Relaxed point defects in GeSi4Br2 (P-3m1)

Each is one defect in a periodic cell, named by the atoms that it adds and removes. Nearby atoms may have rearranged, and its site needn't be the most stable one. Unless it was free, the lattice is the bulk crystal's, which may come from another functional.

One interstitial Ge atom (Br28Ge15Si56, charge -1, atomic moments summing to 0.2 μB), loosely relaxed in r2SCAN+rVV10:
99
Lattice="-7.7749 -6.7333 0 -9.7187 3.3666 0 -1.9437 3.3666 -25.9169" pbc="T T T"
Ge -13.61 -1.13 -25.542
Ge -9.731 -1.129 -25.525
Ge -15.553 2.239 -25.521
Ge -11.668 2.238 -25.542
Ge -7.778 2.24 -25.54
Ge -3.892 2.234 -25.542
Ge -9.73 5.604 -25.526
Si -9.663 -1.169 -23.118
Si -13.604 -1.13 -23.129
Si -15.619 2.198 -23.115
Si -11.669 2.235 -23.131
Si -7.786 2.239 -23.127
Si -3.896 2.228 -23.129
Si -9.721 5.672 -23.117
Si -11.645 -2.242 -22.407
Si -13.629 1.134 -22.408
Si -9.726 1.096 -22.411
Si -5.84 1.099 -22.406
Si -11.644 4.498 -22.408
Si -7.792 4.503 -22.409
Si -7.777 -2.242 -22.219
Br -11.666 -2.267 -20.162
Br -13.628 1.104 -20.162
Br -9.732 1.102 -20.166
Br -5.855 1.102 -20.161
Br -11.674 4.484 -20.162
Br -7.79 4.488 -20.164
Br -7.795 -2.26 -19.495
Ge -7.792 -2.262 -17.065
Br -13.746 -1.127 -17.081
Br -7.76 2.112 -17.084
Br -11.692 2.227 -17.05
Br -3.841 2.306 -17.083
Br -17.512 -1.582 -17.019
Br -10.137 -0.957 -17.023
Br -5.449 -0.918 -17.028
Si -13.636 -1.127 -14.835
Si -7.776 2.231 -14.84
Si -11.682 2.254 -14.803
Si -3.895 2.264 -14.837
Si -17.507 -1.178 -14.737
Si -9.792 -1.087 -14.736
Si -5.802 -1.102 -14.747
Si -9.723 -3.362 -14.111
Si -15.556 -0.009 -14.104
Si -7.784 -0.004 -14.118
Si -3.864 0.036 -14.052
Si -9.709 3.311 -14.052
Si -5.837 3.363 -14.112
Si -11.726 0.025 -14.05
Si -13.595 -3.372 -11.765
Si -9.709 -3.367 -11.759
Si -15.544 -0.003 -11.752
Si -7.766 -0.008 -11.761
Si -11.679 0.005 -11.715
Si -3.865 0.012 -11.716
Si -9.701 3.339 -11.717
Si -15.53 -2.258 -11.023
Si -11.654 -2.253 -11.029
Si -7.763 -2.253 -11.031
Si -13.607 1.128 -10.998
Si -9.709 1.098 -11.002
Si -5.819 1.118 -11.024
Si -1.914 1.117 -11.007
Br -15.501 -2.213 -8.79
Br -11.634 -2.238 -8.795
Br -7.746 -2.221 -8.799
Br -9.687 1.111 -8.77
Br -13.607 1.165 -8.767
Br -5.823 1.157 -8.791
Br -1.888 1.164 -8.775
Br -11.648 -4.466 -5.895
Br -7.755 -4.466 -5.883
Br -13.593 -1.104 -5.881
Br -9.706 -1.106 -5.885
Br -5.825 -1.085 -5.885
Br -11.657 2.264 -5.894
Br -7.77 2.27 -5.882
Si -11.666 -4.485 -3.661
Si -9.721 -1.119 -3.652
Si -5.834 -1.116 -3.652
Si -11.667 2.25 -3.66
Si -7.776 -4.485 -3.649
Si -13.61 -1.119 -3.648
Si -7.776 2.251 -3.649
Si -9.722 -5.6 -2.916
Si -15.55 -2.231 -2.903
Si -11.661 -2.235 -2.913
Si -7.773 -2.23 -2.911
Si -3.887 -2.229 -2.917
Si -9.721 1.136 -2.918
Si -5.829 1.137 -2.91
Ge -9.718 -5.605 -0.509
Ge -15.552 -2.235 -0.496
Ge -11.665 -2.235 -0.506
Ge -7.771 -2.24 -0.504
Ge -3.886 -2.241 -0.508
Ge -9.714 1.133 -0.511
Ge -5.837 1.136 -0.502

One interstitial Si atom (Br28Ge14Si57, charge +2), relaxed in r2SCAN+rVV10:
99
Lattice="-7.7749 -6.7333 0 -9.7187 3.3666 0 -1.9437 3.3666 -25.9169" pbc="T T T"
Ge -13.607 -1.126 -25.488
Ge -9.719 -1.124 -25.498
Ge -15.552 2.24 -25.482
Ge -11.667 2.237 -25.485
Ge -7.775 2.238 -25.482
Ge -3.889 2.239 -25.496
Ge -9.721 5.606 -25.497
Si -13.622 -1.122 -23.073
Si -9.724 -1.112 -23.082
Si -15.54 2.241 -23.068
Si -11.671 2.22 -23.069
Si -7.78 2.237 -23.072
Si -3.909 2.226 -23.08
Si -9.707 5.592 -23.081
Si -11.662 -2.245 -22.396
Si -7.779 -2.246 -22.396
Si -11.664 4.491 -22.394
Si -13.609 1.121 -22.308
Si -9.717 1.133 -22.32
Si -5.844 1.121 -22.317
Si -7.769 4.481 -22.318
Br -11.736 -2.211 -20.076
Br -7.706 -2.212 -20.073
Br -13.613 1.117 -20.072
Br -9.726 1.114 -20.083
Br -5.837 1.111 -20.08
Br -11.657 4.398 -20.073
Br -7.773 4.482 -20.08
Si -9.717 -3.373 -18.62
Br -17.43 -1.17 -17.128
Br -13.622 -1.13 -17.127
Br -5.835 -1.122 -17.125
Br -9.733 -1.038 -17.127
Br -11.663 2.235 -17.125
Br -7.774 2.238 -17.128
Br -3.965 2.201 -17.129
Si -13.609 -1.112 -14.891
Si -5.835 -1.11 -14.89
Si -11.662 2.255 -14.89
Si -7.777 2.257 -14.894
Si -17.487 -1.115 -14.813
Si -9.72 -1.1 -14.814
Si -3.9 2.25 -14.817
Si -9.726 -3.365 -14.125
Si -15.539 0.013 -14.125
Si -11.684 0.009 -14.124
Si -7.765 0.013 -14.123
Si -3.891 -0.017 -14.126
Si -9.724 3.351 -14.123
Si -5.852 3.378 -14.122
Si -13.605 -3.373 -11.766
Si -9.716 -3.37 -11.763
Si -15.549 -0.005 -11.768
Si -11.66 -0.005 -11.768
Si -7.772 -0.004 -11.767
Si -3.886 -0.004 -11.769
Si -9.715 3.361 -11.767
Si -15.551 -2.257 -11.02
Si -11.667 -2.257 -11.021
Si -7.773 -2.255 -11.02
Si -13.607 1.109 -11.022
Si -9.719 1.107 -11.021
Si -5.831 1.108 -11.019
Si -1.944 1.106 -11.023
Br -15.54 -2.231 -8.802
Br -11.651 -2.233 -8.803
Br -7.77 -2.234 -8.801
Br -13.597 1.136 -8.804
Br -9.714 1.138 -8.802
Br -5.824 1.131 -8.8
Br -1.936 1.138 -8.804
Br -11.658 -4.475 -5.83
Br -7.769 -4.477 -5.829
Br -13.597 -1.111 -5.829
Br -9.714 -1.111 -5.828
Br -5.824 -1.112 -5.83
Br -11.657 2.255 -5.829
Br -7.768 2.255 -5.829
Si -11.666 -4.49 -3.605
Si -7.778 -4.49 -3.603
Si -13.609 -1.124 -3.603
Si -9.721 -1.124 -3.602
Si -5.834 -1.124 -3.605
Si -11.666 2.242 -3.603
Si -7.776 2.243 -3.604
Si -9.72 -5.604 -2.868
Si -15.549 -2.237 -2.867
Si -11.662 -2.238 -2.866
Si -7.774 -2.236 -2.866
Si -3.888 -2.238 -2.868
Si -9.717 1.13 -2.868
Si -5.83 1.129 -2.866
Ge -9.714 -5.6 -0.456
Ge -15.542 -2.232 -0.455
Ge -11.66 -2.234 -0.452
Ge -7.769 -2.228 -0.453
Ge -3.886 -2.236 -0.455
Ge -9.715 1.128 -0.456
Ge -5.825 1.128 -0.453

One interstitial Si atom (Br28Ge14Si57, charge -2), loosely relaxed in r2SCAN+rVV10:
99
Lattice="-7.7749 -6.7333 0 -9.7187 3.3666 0 -1.9437 3.3666 -25.9169" pbc="T T T"
Ge -13.607 -1.129 -25.55
Ge -9.729 -1.129 -25.538
Ge -15.55 2.24 -25.533
Ge -11.666 2.239 -25.55
Ge -7.776 2.241 -25.547
Ge -3.891 2.233 -25.549
Ge -9.728 5.604 -25.538
Si -9.644 -1.18 -23.134
Si -13.601 -1.13 -23.136
Si -15.636 2.188 -23.131
Si -11.668 2.235 -23.137
Si -7.786 2.241 -23.134
Si -3.896 2.225 -23.136
Si -9.719 5.691 -23.131
Si -11.636 -2.24 -22.42
Si -13.637 1.139 -22.42
Si -9.724 1.086 -22.423
Si -5.841 1.091 -22.418
Si -11.635 4.502 -22.42
Si -7.796 4.509 -22.419
Si -7.775 -2.241 -22.182
Br -11.652 -2.27 -20.173
Br -13.642 1.108 -20.172
Br -9.73 1.085 -20.176
Br -5.861 1.092 -20.171
Br -11.665 4.495 -20.172
Br -7.797 4.499 -20.172
Br -7.798 -2.251 -19.239
Br -13.737 -1.135 -17.071
Br -7.791 2.131 -17.08
Br -3.871 2.29 -17.073
Si -7.806 -2.251 -16.958
Br -17.548 -1.505 -16.981
Br -10.108 -1.017 -16.99
Br -5.456 -0.945 -16.981
Br -11.668 2.212 -17.045
Si -13.651 -1.137 -14.817
Si -7.786 2.222 -14.828
Si -11.691 2.253 -14.789
Si -3.903 2.259 -14.819
Si -17.521 -1.197 -14.67
Si -9.819 -1.088 -14.676
Si -5.807 -1.112 -14.694
Si -9.728 -3.361 -14.102
Si -15.562 -0.02 -14.09
Si -7.794 -0.01 -14.12
Si -5.84 3.356 -14.116
Si -11.747 0.03 -14.047
Si -3.863 0.04 -14.05
Si -9.708 3.296 -14.046
Si -13.592 -3.372 -11.775
Si -9.712 -3.365 -11.761
Si -7.764 -0.008 -11.769
Si -15.543 -0.002 -11.748
Si -11.684 0.012 -11.718
Si -3.859 0.017 -11.719
Si -9.699 3.336 -11.717
Si -11.65 -2.244 -11.057
Si -7.759 -2.248 -11.057
Si -15.521 -2.259 -11.046
Si -13.604 1.138 -11.013
Si -9.703 1.1 -11.021
Si -5.812 1.122 -11.05
Si -1.903 1.122 -11.025
Br -15.496 -2.212 -8.806
Br -11.635 -2.229 -8.813
Br -7.739 -2.212 -8.815
Br -9.682 1.11 -8.781
Br -13.604 1.175 -8.774
Br -5.815 1.164 -8.809
Br -1.876 1.168 -8.784
Br -11.642 -4.462 -5.904
Br -7.751 -4.461 -5.892
Br -13.586 -1.099 -5.891
Br -9.699 -1.104 -5.896
Br -5.819 -1.082 -5.894
Br -11.648 2.268 -5.901
Br -7.763 2.271 -5.892
Si -11.663 -4.485 -3.669
Si -7.774 -4.484 -3.658
Si -13.607 -1.119 -3.658
Si -9.718 -1.119 -3.662
Si -5.832 -1.117 -3.661
Si -11.664 2.249 -3.668
Si -7.774 2.251 -3.658
Si -9.722 -5.601 -2.926
Si -15.549 -2.232 -2.915
Si -11.66 -2.236 -2.923
Si -7.772 -2.231 -2.921
Si -3.887 -2.23 -2.926
Si -9.721 1.135 -2.926
Si -5.827 1.136 -2.919
Ge -9.717 -5.607 -0.52
Ge -15.55 -2.234 -0.511
Ge -11.663 -2.236 -0.517
Ge -7.77 -2.24 -0.514
Ge -3.886 -2.24 -0.519
Ge -9.713 1.133 -0.521
Ge -5.837 1.137 -0.513

One interstitial Si atom (Br28Ge14Si57, charge -1, atomic moments summing to 0.2 μB), loosely relaxed in r2SCAN+rVV10:
99
Lattice="-7.7749 -6.7333 0 -9.7187 3.3666 0 -1.9437 3.3666 -25.9169" pbc="T T T"
Ge -13.608 -1.129 -25.547
Ge -9.729 -1.129 -25.537
Ge -15.551 2.24 -25.533
Ge -11.666 2.24 -25.547
Ge -7.776 2.241 -25.545
Ge -3.891 2.234 -25.548
Ge -9.728 5.605 -25.537
Si -9.649 -1.176 -23.132
Si -13.601 -1.129 -23.133
Si -15.628 2.192 -23.129
Si -11.667 2.236 -23.135
Si -7.784 2.241 -23.131
Si -3.894 2.227 -23.134
Si -9.718 5.686 -23.129
Si -11.637 -2.239 -22.419
Si -13.633 1.138 -22.42
Si -9.723 1.09 -22.423
Si -5.838 1.094 -22.418
Si -11.635 4.502 -22.42
Si -7.794 4.508 -22.419
Si -7.774 -2.241 -22.197
Br -11.65 -2.266 -20.171
Br -13.636 1.11 -20.171
Br -9.727 1.092 -20.175
Br -5.858 1.097 -20.17
Br -11.662 4.498 -20.171
Br -7.792 4.501 -20.171
Br -7.791 -2.246 -19.296
Br -13.73 -1.131 -17.081
Br -7.775 2.129 -17.086
Br -11.676 2.223 -17.053
Br -3.857 2.293 -17.082
Si -7.795 -2.251 -17.019
Br -17.522 -1.516 -17.01
Br -10.099 -0.991 -17.014
Br -5.465 -0.946 -17.013
Si -13.64 -1.131 -14.836
Si -7.781 2.231 -14.842
Si -11.684 2.253 -14.807
Si -3.9 2.26 -14.836
Si -17.512 -1.176 -14.716
Si -9.794 -1.09 -14.718
Si -5.806 -1.106 -14.734
Si -9.732 -3.364 -14.098
Si -15.558 -0.012 -14.095
Si -11.732 0.024 -14.052
Si -7.787 -0.004 -14.115
Si -3.866 0.033 -14.052
Si -9.713 3.311 -14.053
Si -5.841 3.36 -14.11
Si -13.598 -3.373 -11.763
Si -7.767 -0.008 -11.759
Si -9.713 -3.368 -11.749
Si -15.545 -0.005 -11.745
Si -11.681 0.004 -11.716
Si -3.866 0.011 -11.716
Si -9.704 3.34 -11.717
Si -15.532 -2.26 -11.019
Si -11.658 -2.253 -11.024
Si -7.765 -2.253 -11.027
Si -13.608 1.127 -10.995
Si -9.711 1.098 -11.003
Si -5.82 1.117 -11.022
Si -1.916 1.116 -11.003
Br -15.506 -2.216 -8.787
Br -11.64 -2.236 -8.791
Br -7.748 -2.22 -8.796
Br -9.689 1.111 -8.772
Br -13.607 1.163 -8.766
Br -5.823 1.155 -8.79
Br -1.89 1.16 -8.773
Br -11.648 -4.467 -5.9
Br -7.757 -4.466 -5.889
Br -13.592 -1.103 -5.888
Br -9.706 -1.107 -5.892
Br -5.825 -1.087 -5.892
Br -11.655 2.263 -5.898
Br -7.769 2.267 -5.89
Si -11.665 -4.486 -3.665
Si -7.776 -4.485 -3.655
Si -13.609 -1.119 -3.655
Si -9.72 -1.12 -3.658
Si -5.834 -1.117 -3.658
Si -11.666 2.249 -3.664
Si -7.776 2.25 -3.656
Si -9.721 -5.601 -2.922
Si -15.549 -2.232 -2.913
Si -11.66 -2.235 -2.92
Si -7.773 -2.231 -2.918
Si -3.887 -2.23 -2.923
Si -9.721 1.135 -2.924
Si -5.828 1.136 -2.917
Ge -9.716 -5.605 -0.515
Ge -15.55 -2.234 -0.508
Ge -11.662 -2.235 -0.512
Ge -7.77 -2.238 -0.511
Ge -3.885 -2.24 -0.515
Ge -9.713 1.134 -0.518
Ge -5.835 1.137 -0.51

One interstitial Br atom (Br29Ge14Si56, charge +1), loosely relaxed in r2SCAN+rVV10:
99
Lattice="-7.7749 -6.7333 0 -9.7187 3.3666 0 -1.9437 3.3666 -25.9169" pbc="T T T"
Ge -11.685 2.248 -25.554
Ge -7.793 2.184 -25.55
Ge -9.753 -1.161 -25.476
Ge -13.663 -1.143 -25.527
Ge -15.556 2.205 -25.509
Ge -3.934 2.214 -25.493
Ge -9.728 5.56 -25.499
Si -7.808 2.109 -23.161
Si -11.736 2.407 -23.164
Si -13.86 -1.082 -23.128
Si -10.259 -0.886 -23.13
Si -15.462 2.254 -23.108
Si -4.027 2.287 -23.083
Si -9.737 5.453 -23.093
Si -12.026 -2.217 -22.358
Si -13.534 1.164 -22.372
Si -7.849 4.299 -22.362
Si -5.893 1.07 -22.297
Si -9.867 1.313 -22.349
Si -11.789 4.63 -22.307
Si -16.794 0.692 -22.052
Br -9.024 -1.727 -21.326
Br -13.181 1.267 -20.184
Br -7.699 4.014 -20.168
Br -12 -2.255 -20.127
Br -5.871 0.884 -20.088
Br -9.764 1.265 -20.128
Br -11.662 4.669 -20.093
Br -16.329 0.431 -19.902
Br -17.505 -1.16 -17.093
Br -13.633 -1.109 -17.126
Br -9.712 -1.139 -17.14
Br -5.808 -1.112 -17.093
Br -7.771 2.22 -17.108
Br -3.9 2.248 -17.115
Br -11.649 2.253 -17.111
Si -17.491 -1.105 -14.859
Si -13.605 -1.099 -14.888
Si -9.711 -1.103 -14.9
Si -5.823 -1.098 -14.857
Si -11.656 2.265 -14.874
Si -7.77 2.263 -14.871
Si -3.885 2.266 -14.879
Si -9.721 -3.351 -14.131
Si -15.547 0.011 -14.126
Si -11.658 0.007 -14.141
Si -7.778 0.01 -14.128
Si -3.881 0.015 -14.124
Si -9.717 3.375 -14.121
Si -5.83 3.382 -14.134
Si -13.598 -3.365 -11.777
Si -9.712 -3.363 -11.775
Si -15.542 0.002 -11.771
Si -11.653 0 -11.783
Si -7.769 0.001 -11.773
Si -3.877 0.003 -11.77
Si -9.709 3.366 -11.768
Si -15.543 -2.252 -11.027
Si -11.659 -2.251 -11.03
Si -7.771 -2.252 -11.028
Si -13.599 1.114 -11.031
Si -9.715 1.113 -11.027
Si -5.827 1.115 -11.03
Si -1.937 1.117 -11.027
Br -15.542 -2.23 -8.797
Br -11.658 -2.227 -8.8
Br -7.766 -2.231 -8.798
Br -13.594 1.137 -8.801
Br -9.715 1.135 -8.797
Br -5.825 1.139 -8.8
Br -1.932 1.142 -8.797
Br -11.675 -4.503 -5.865
Br -9.741 -1.117 -5.858
Br -5.863 -1.141 -5.865
Br -11.693 2.243 -5.864
Br -7.799 2.256 -5.853
Br -7.797 -4.516 -5.84
Br -13.652 -1.149 -5.85
Si -11.71 -4.516 -3.644
Si -7.828 -4.52 -3.62
Si -13.66 -1.152 -3.629
Si -5.881 -1.154 -3.645
Si -9.768 -1.142 -3.637
Si -11.711 2.224 -3.644
Si -7.823 2.225 -3.632
Si -9.77 -5.627 -2.88
Si -15.6 -2.26 -2.857
Si -11.707 -2.262 -2.91
Si -7.824 -2.267 -2.901
Si -3.927 -2.264 -2.91
Si -9.765 1.118 -2.904
Si -5.877 1.101 -2.913
Ge -9.756 -5.63 -0.461
Ge -11.676 -2.258 -0.504
Ge -7.802 -2.269 -0.49
Ge -3.897 -2.275 -0.503
Ge -9.747 1.139 -0.494
Ge -5.854 1.086 -0.507
Ge -15.563 -2.271 -0.427

One interstitial Br atom (Br29Ge14Si56, charge -1), relaxed in r2SCAN+rVV10:
99
Lattice="-7.7749 -6.7333 0 -9.7187 3.3666 0 -1.9437 3.3666 -25.9169" pbc="T T T"
Ge -13.602 -1.107 -25.578
Ge -9.718 -1.142 -25.565
Ge -11.665 2.232 -25.592
Ge -7.773 2.248 -25.591
Ge -3.911 2.235 -25.572
Ge -9.742 5.617 -25.585
Ge -15.559 2.238 -25.166
Si -13.613 -1.142 -23.179
Si -9.729 -1.124 -23.16
Si -11.651 2.225 -23.198
Si -3.888 2.228 -23.169
Si -7.783 2.257 -23.197
Si -9.747 5.593 -23.189
Si -11.669 -2.255 -22.416
Si -9.688 1.129 -22.437
Si -11.685 4.452 -22.43
Si -7.798 4.521 -22.442
Si -7.879 -2.317 -22.32
Si -13.497 1.063 -22.34
Si -5.853 1.23 -22.337
Si -15.552 2.227 -22.202
Br -12.743 0.768 -20.26
Br -8.52 -2.757 -20.228
Br -11.707 -2.282 -20.184
Br -15.677 -1.892 -20.224
Br -9.387 1.107 -20.216
Br -6 1.988 -20.242
Br -11.881 4.215 -20.209
Br -15.516 2.222 -19.898
Br -17.489 -1.135 -17.071
Br -13.62 -1.127 -17.08
Br -9.707 -1.127 -17.079
Br -11.672 2.236 -17.07
Br -7.778 2.223 -17.068
Br -3.892 2.214 -17.08
Br -5.839 -1.137 -16.91
Si -13.605 -1.11 -14.853
Si -9.711 -1.108 -14.851
Si -3.883 2.251 -14.853
Si -17.488 -1.111 -14.844
Si -11.66 2.254 -14.844
Si -7.77 2.254 -14.842
Si -5.829 -1.11 -14.707
Si -9.719 -3.363 -14.104
Si -15.549 -0.015 -14.06
Si -11.662 -0.001 -14.102
Si -7.79 0.012 -14.055
Si -3.871 0.01 -14.058
Si -9.718 3.368 -14.095
Si -5.827 3.369 -14.103
Si -13.598 -3.378 -11.751
Si -9.708 -3.375 -11.751
Si -15.544 -0.023 -11.719
Si -11.656 -0.009 -11.749
Si -7.78 -0.001 -11.714
Si -3.867 -0.002 -11.717
Si -9.711 3.358 -11.742
Si -15.542 -2.272 -10.987
Si -11.657 -2.263 -11.011
Si -7.772 -2.262 -10.991
Si -13.602 1.103 -10.997
Si -9.725 1.109 -10.981
Si -5.825 1.106 -10.991
Si -1.93 1.112 -10.982
Br -15.53 -2.262 -8.764
Br -11.651 -2.236 -8.787
Br -7.769 -2.236 -8.766
Br -13.597 1.127 -8.772
Br -9.737 1.14 -8.758
Br -5.82 1.136 -8.766
Br -1.913 1.151 -8.759
Br -7.741 -4.493 -5.881
Br -11.652 -4.448 -5.884
Br -13.6 -1.112 -5.899
Br -9.73 -1.12 -5.878
Br -5.815 -1.114 -5.881
Br -11.689 2.247 -5.881
Br -7.774 2.273 -5.878
Si -13.608 -1.119 -3.664
Si -11.664 -4.472 -3.645
Si -7.764 -4.491 -3.642
Si -9.73 -1.121 -3.639
Si -5.826 -1.125 -3.642
Si -11.677 2.242 -3.642
Si -7.771 2.259 -3.639
Si -9.717 -5.598 -2.932
Si -3.889 -2.252 -2.884
Si -15.53 -2.221 -2.876
Si -11.679 -2.221 -2.88
Si -7.776 -2.234 -2.929
Si -9.717 1.139 -2.932
Si -5.826 1.134 -2.926
Ge -9.718 -5.605 -0.532
Ge -3.893 -2.328 -0.459
Ge -11.742 -2.179 -0.455
Ge -7.773 -2.242 -0.529
Ge -9.726 1.134 -0.533
Ge -5.829 1.144 -0.524
Ge -15.47 -2.184 -0.45

Ge in place of one Br atom (Br27Ge15Si56, charge +1), loosely relaxed in r2SCAN+rVV10:
98
Lattice="-7.7749 -6.7333 0 -9.7187 3.3666 0 -1.9437 3.3666 -25.9169" pbc="T T T"
Ge -9.714 5.61 -25.552
Ge -13.591 -1.122 -25.472
Ge -9.707 -1.126 -25.539
Ge -11.664 2.239 -25.473
Ge -7.776 2.248 -25.474
Ge -3.895 2.237 -25.512
Ge -15.576 2.224 -25.409
Si -9.724 5.62 -23.163
Si -9.71 -1.151 -23.148
Si -11.69 2.206 -23.051
Si -7.798 2.233 -23.059
Si -3.928 2.2 -23.102
Si -13.63 -1.127 -23.047
Si -15.644 2.185 -22.965
Si -11.651 4.496 -22.452
Si -11.648 -2.259 -22.438
Si -13.642 1.124 -22.283
Si -9.729 1.088 -22.345
Si -5.863 1.1 -22.302
Si -7.807 4.498 -22.346
Si -7.891 -2.316 -22.198
Br -11.317 -2.23 -20.125
Br -9.623 1.066 -20.103
Br -5.783 1.194 -20.067
Br -11.485 4.742 -20.136
Br -7.785 4.671 -20.101
Br -13.55 1.177 -20.047
Ge -8.68 -2.816 -19.776
Br -17.44 -1.201 -17.081
Br -13.594 -1.137 -17.124
Br -9.743 -1.069 -17.094
Br -5.853 -1.143 -17.131
Br -11.666 2.239 -17.125
Br -7.766 2.234 -17.121
Br -3.875 2.233 -17.126
Si -13.605 -1.117 -14.887
Si -5.837 -1.117 -14.89
Si -11.665 2.254 -14.888
Si -7.775 2.253 -14.887
Si -3.89 2.25 -14.885
Si -17.488 -1.122 -14.832
Si -9.722 -1.106 -14.842
Si -9.728 -3.369 -14.133
Si -15.544 0.002 -14.127
Si -11.677 0.006 -14.125
Si -7.773 0.004 -14.126
Si -3.895 -0.004 -14.141
Si -9.723 3.351 -14.12
Si -5.836 3.365 -14.137
Si -13.603 -3.378 -11.78
Si -9.715 -3.376 -11.776
Si -15.545 -0.01 -11.772
Si -11.661 -0.009 -11.77
Si -7.77 -0.009 -11.771
Si -3.887 -0.01 -11.783
Si -9.716 3.353 -11.767
Si -15.548 -2.264 -11.027
Si -11.664 -2.264 -11.031
Si -7.774 -2.263 -11.028
Si -13.607 1.106 -11.026
Si -9.719 1.1 -11.022
Si -5.829 1.104 -11.026
Si -1.946 1.103 -11.031
Br -15.542 -2.237 -8.8
Br -11.655 -2.237 -8.804
Br -7.769 -2.238 -8.801
Br -13.599 1.135 -8.8
Br -9.715 1.128 -8.795
Br -5.824 1.13 -8.799
Br -1.942 1.133 -8.804
Br -11.656 -4.451 -5.831
Br -7.769 -4.471 -5.837
Br -13.579 -1.101 -5.839
Br -9.722 -1.117 -5.825
Br -5.812 -1.11 -5.829
Br -7.768 2.248 -5.835
Br -11.67 2.256 -5.826
Si -11.667 -4.484 -3.607
Si -7.779 -4.485 -3.612
Si -13.606 -1.122 -3.616
Si -9.728 -1.124 -3.601
Si -5.833 -1.124 -3.605
Si -11.674 2.241 -3.601
Si -7.776 2.241 -3.61
Si -9.722 -5.602 -2.877
Si -15.544 -2.233 -2.892
Si -7.776 -2.229 -2.87
Si -3.895 -2.246 -2.853
Si -9.722 1.13 -2.876
Si -5.824 1.129 -2.87
Si -11.67 -2.234 -2.844
Ge -9.713 -5.599 -0.469
Ge -15.53 -2.228 -0.489
Ge -7.768 -2.221 -0.459
Ge -9.717 1.124 -0.469
Ge -5.804 1.133 -0.461
Ge -3.897 -2.259 -0.433
Ge -11.674 -2.222 -0.421

Ge in place of one Br atom (Br27Ge15Si56, charge -1), loosely relaxed in r2SCAN+rVV10:
98
Lattice="-7.7749 -6.7333 0 -9.7187 3.3666 0 -1.9437 3.3666 -25.9169" pbc="T T T"
Ge -13.576 -1.134 -25.467
Ge -9.692 -1.13 -25.543
Ge -15.536 2.227 -25.528
Ge -11.649 2.241 -25.474
Ge -7.757 2.243 -25.508
Ge -3.868 2.222 -25.466
Ge -9.707 5.625 -25.408
Si -9.671 -1.183 -23.163
Si -13.578 -1.144 -23.057
Si -15.554 2.194 -23.144
Si -11.661 2.239 -23.063
Si -7.765 2.242 -23.11
Si -3.853 2.212 -23.05
Si -9.687 5.664 -22.976
Si -9.716 1.073 -22.484
Si -5.839 1.069 -22.471
Si -11.616 -2.264 -22.374
Si -13.62 1.104 -22.368
Si -11.624 4.479 -22.317
Si -7.758 4.475 -22.339
Si -7.764 -2.145 -22.218
Br -9.694 0.938 -20.161
Br -11.44 -2.35 -20.112
Br -6.036 0.775 -20.144
Br -13.709 1.018 -20.114
Br -11.671 4.382 -20.067
Br -7.722 4.371 -20.09
Ge -7.888 -1.191 -19.848
Br -13.648 -1.156 -17.112
Br -9.83 -1.156 -17.064
Br -5.85 -1.168 -17.084
Br -17.544 -1.145 -17.119
Br -11.712 2.215 -17.112
Br -7.824 2.215 -17.112
Br -3.946 2.208 -17.115
Si -17.516 -1.101 -14.877
Si -13.627 -1.105 -14.875
Si -11.682 2.262 -14.873
Si -7.796 2.262 -14.869
Si -3.913 2.262 -14.875
Si -9.75 -1.104 -14.816
Si -5.845 -1.107 -14.831
Si -9.741 -3.364 -14.126
Si -15.568 0.005 -14.13
Si -11.694 0.02 -14.119
Si -7.791 0.015 -14.125
Si -3.896 0.016 -14.127
Si -9.737 3.381 -14.14
Si -5.851 3.381 -14.137
Si -13.618 -3.366 -11.787
Si -9.73 -3.369 -11.779
Si -15.562 0 -11.782
Si -11.679 0.004 -11.773
Si -7.785 0.003 -11.778
Si -3.896 0.003 -11.78
Si -9.73 3.371 -11.789
Si -9.729 1.121 -11.05
Si -15.557 -2.251 -11.046
Si -11.672 -2.25 -11.047
Si -7.784 -2.249 -11.047
Si -13.619 1.12 -11.04
Si -5.837 1.12 -11.045
Si -1.95 1.116 -11.041
Br -15.528 -2.212 -8.813
Br -11.64 -2.211 -8.814
Br -7.754 -2.206 -8.814
Br -13.592 1.161 -8.807
Br -9.697 1.159 -8.817
Br -5.808 1.16 -8.812
Br -1.916 1.155 -8.807
Br -11.656 -4.488 -5.819
Br -7.773 -4.479 -5.826
Br -13.59 -1.115 -5.826
Br -9.709 -1.104 -5.824
Br -5.81 -1.097 -5.817
Br -11.633 2.244 -5.822
Br -7.762 2.235 -5.83
Si -11.658 -4.505 -3.583
Si -7.771 -4.504 -3.59
Si -13.596 -1.138 -3.59
Si -9.71 -1.132 -3.588
Si -5.823 -1.129 -3.581
Si -11.652 2.227 -3.587
Si -7.768 2.225 -3.596
Si -9.715 -5.624 -2.851
Si -15.541 -2.26 -2.873
Si -11.647 -2.255 -2.853
Si -3.877 -2.25 -2.858
Si -7.767 -2.248 -2.86
Si -9.706 1.12 -2.837
Si -5.829 1.126 -2.827
Ge -15.53 -2.258 -0.474
Ge -7.766 -2.228 -0.456
Ge -3.868 -2.24 -0.453
Ge -9.706 -5.624 -0.443
Ge -11.636 -2.249 -0.447
Ge -9.686 1.135 -0.419
Ge -5.827 1.155 -0.411
